Relaxed structures from a DFT study of an adlayer of CN on N/Ti-terminated TiN(100)

They can include metastable forms and reference structures, such as a clean host or a free molecule. Learned potentials proposed many of the starting structures, and made any amorphous part.

A slab (C12N60Ti48), relaxed in rev-vdW-DF2 with the first 48 atoms held:
120
Lattice="10.7848 0 0 -4.148 9.9552 0 0 0 22.5" pbc="T T F"
N 0.01 0 6
Ti 2.084 0.415 6
N 4.158 0.83 6
Ti 6.232 1.244 6
N 8.306 1.659 6
Ti -0.405 2.074 6
N 1.669 2.489 6
Ti 3.743 2.904 6
N 5.817 3.318 6
Ti 7.891 3.733 6
N -0.82 4.148 6
Ti 1.254 4.563 6
N 3.328 4.978 6
Ti 5.402 5.392 6
N 7.476 5.807 6
Ti -1.234 6.222 6
N 0.84 6.637 6
Ti 2.914 7.052 6
N 4.988 7.466 6
Ti 7.062 7.881 6
N -1.649 8.296 6
Ti 0.425 8.711 6
N 2.499 9.126 6
Ti 4.573 9.54 6
Ti 0.01 0 8.115
N 2.084 0.415 8.115
Ti 4.158 0.83 8.115
N 6.232 1.244 8.115
Ti 8.306 1.659 8.115
N -0.405 2.074 8.115
Ti 1.669 2.489 8.115
N 3.743 2.904 8.115
Ti 5.817 3.318 8.115
N 7.891 3.733 8.115
Ti -0.82 4.148 8.115
N 1.254 4.563 8.115
Ti 3.328 4.978 8.115
N 5.402 5.392 8.115
Ti 7.476 5.807 8.115
N -1.234 6.222 8.115
Ti 0.84 6.637 8.115
N 2.914 7.052 8.115
Ti 4.988 7.466 8.115
N 7.062 7.881 8.115
Ti -1.649 8.296 8.115
N 0.425 8.711 8.115
Ti 2.499 9.126 8.115
N 4.573 9.54 8.115
Ti 2.084 0.415 10.226
Ti 6.232 1.244 10.226
Ti -0.405 2.074 10.226
Ti 3.743 2.904 10.226
Ti 7.891 3.733 10.226
Ti 1.254 4.563 10.226
Ti 5.402 5.392 10.226
Ti -1.234 6.222 10.225
Ti 2.914 7.052 10.226
Ti 7.061 7.881 10.226
Ti 0.425 8.711 10.226
Ti 4.573 9.541 10.226
N 0.01 0 10.254
N 4.158 0.83 10.254
N 8.306 1.659 10.254
N 1.669 2.489 10.254
N 5.817 3.319 10.254
N -0.82 4.148 10.255
N 3.328 4.978 10.254
N 7.476 5.807 10.254
N 0.84 6.637 10.255
N 4.988 7.467 10.254
N -1.649 8.296 10.254
N 2.499 9.126 10.254
N 2.084 0.415 12.283
N 6.232 1.244 12.283
N -0.405 2.074 12.283
N 3.743 2.904 12.283
N 7.891 3.733 12.283
N 1.254 4.563 12.284
N 5.402 5.393 12.283
N -1.235 6.222 12.284
N 2.913 7.052 12.283
N 7.061 7.881 12.283
N 0.424 8.711 12.283
N 4.573 9.541 12.283
Ti 0.01 0 12.51
Ti 4.157 0.83 12.511
Ti 8.306 1.659 12.51
Ti 1.669 2.49 12.511
Ti 5.817 3.319 12.51
Ti -0.82 4.149 12.511
Ti 3.328 4.978 12.51
Ti 7.476 5.808 12.51
Ti 0.839 6.636 12.51
Ti 4.987 7.467 12.51
Ti -1.649 8.296 12.51
Ti 2.498 9.126 12.511
N 0.011 0 14.42
N 4.154 0.831 14.42
N 8.305 1.657 14.42
N 1.666 2.491 14.42
N 5.817 3.318 14.42
N -0.824 4.148 14.42
N 3.329 4.978 14.42
N 7.474 5.809 14.42
N 0.838 6.635 14.42
N 4.985 7.469 14.42
N -1.649 8.295 14.42
N 2.494 9.125 14.42
C 0.009 0.003 15.616
C 4.149 0.831 15.616
C 8.303 1.655 15.616
C 1.657 2.494 15.616
C 5.818 3.318 15.616
C -0.831 4.15 15.616
C 3.325 4.982 15.616
C 7.471 5.808 15.616
C 0.833 6.634 15.616
C 4.978 7.472 15.616
C -1.648 8.295 15.616
C 2.487 9.125 15.616

A slab (C12N60Ti48), relaxed in rev-vdW-DF2 with the first 48 atoms held:
120
Lattice="10.7848 0 0 -4.148 9.9552 0 0 0 22.5" pbc="T T F"
N 0.01 0 6
Ti 2.084 0.415 6
N 4.158 0.83 6
Ti 6.232 1.244 6
N 8.306 1.659 6
Ti -0.405 2.074 6
N 1.669 2.489 6
Ti 3.743 2.904 6
N 5.817 3.318 6
Ti 7.891 3.733 6
N -0.82 4.148 6
Ti 1.254 4.563 6
N 3.328 4.978 6
Ti 5.402 5.392 6
N 7.476 5.807 6
Ti -1.234 6.222 6
N 0.84 6.637 6
Ti 2.914 7.052 6
N 4.988 7.466 6
Ti 7.062 7.881 6
N -1.649 8.296 6
Ti 0.425 8.711 6
N 2.499 9.126 6
Ti 4.573 9.54 6
Ti 0.01 0 8.115
N 2.084 0.415 8.115
Ti 4.158 0.83 8.115
N 6.232 1.244 8.115
Ti 8.306 1.659 8.115
N -0.405 2.074 8.115
Ti 1.669 2.489 8.115
N 3.743 2.904 8.115
Ti 5.817 3.318 8.115
N 7.891 3.733 8.115
Ti -0.82 4.148 8.115
N 1.254 4.563 8.115
Ti 3.328 4.978 8.115
N 5.402 5.392 8.115
Ti 7.476 5.807 8.115
N -1.234 6.222 8.115
Ti 0.84 6.637 8.115
N 2.914 7.052 8.115
Ti 4.988 7.466 8.115
N 7.062 7.881 8.115
Ti -1.649 8.296 8.115
N 0.425 8.711 8.115
Ti 2.499 9.126 8.115
N 4.573 9.54 8.115
Ti 2.085 0.413 10.225
Ti 6.231 1.244 10.227
Ti -0.406 2.074 10.225
N 1.669 2.489 10.245
Ti 3.745 2.904 10.225
Ti 7.892 3.733 10.227
Ti 1.254 4.564 10.225
Ti 5.401 5.392 10.226
Ti -1.234 6.221 10.227
Ti 2.913 7.05 10.226
Ti 7.062 7.883 10.226
Ti 0.425 8.712 10.227
Ti 4.574 9.541 10.226
N 0.01 0.001 10.254
N 4.158 0.83 10.255
N 8.305 1.659 10.255
N 5.818 3.318 10.255
N -0.819 4.148 10.255
N 3.328 4.977 10.254
N 7.476 5.807 10.255
N 0.839 6.637 10.255
N 4.988 7.466 10.254
N -1.649 8.296 10.255
N 2.499 9.126 10.254
N 2.084 0.416 12.287
N 6.231 1.244 12.284
N -0.404 2.075 12.287
N 3.742 2.903 12.287
N 7.892 3.734 12.284
N 1.254 4.561 12.287
N 5.401 5.391 12.283
N -1.234 6.221 12.284
N 2.913 7.05 12.283
N 7.062 7.883 12.283
N 0.425 8.712 12.284
N 4.574 9.542 12.283
Ti 0.011 0.002 12.524
Ti 4.157 0.83 12.528
Ti 8.307 1.66 12.509
Ti 1.669 2.489 12.456
Ti 5.816 3.318 12.509
Ti -0.818 4.147 12.528
Ti 3.327 4.976 12.524
Ti 7.477 5.807 12.505
Ti 0.839 6.636 12.509
Ti 4.988 7.466 12.5
Ti -1.649 8.297 12.509
Ti 2.499 9.126 12.506
N 0.011 0.003 14.429
N 4.163 0.826 14.432
N 8.308 1.662 14.42
N 5.814 3.316 14.42
N -0.824 4.151 14.431
N 3.325 4.975 14.429
N 7.466 5.814 14.416
N 0.838 6.634 14.42
N 4.988 7.466 14.411
N -1.648 8.299 14.42
N 2.51 9.118 14.417
C 1.669 2.489 14.512
C 4.282 0.748 15.621
C 8.289 1.628 15.615
C 5.834 3.356 15.615
C -0.942 4.23 15.62
C 3.419 5.112 15.614
C 7.43 5.837 15.611
C 0.863 6.665 15.615
C 4.992 7.463 15.606
C -1.677 8.267 15.615
C 2.546 9.094 15.612
C 6.557 9.819 15.614
N 1.668 2.49 15.684
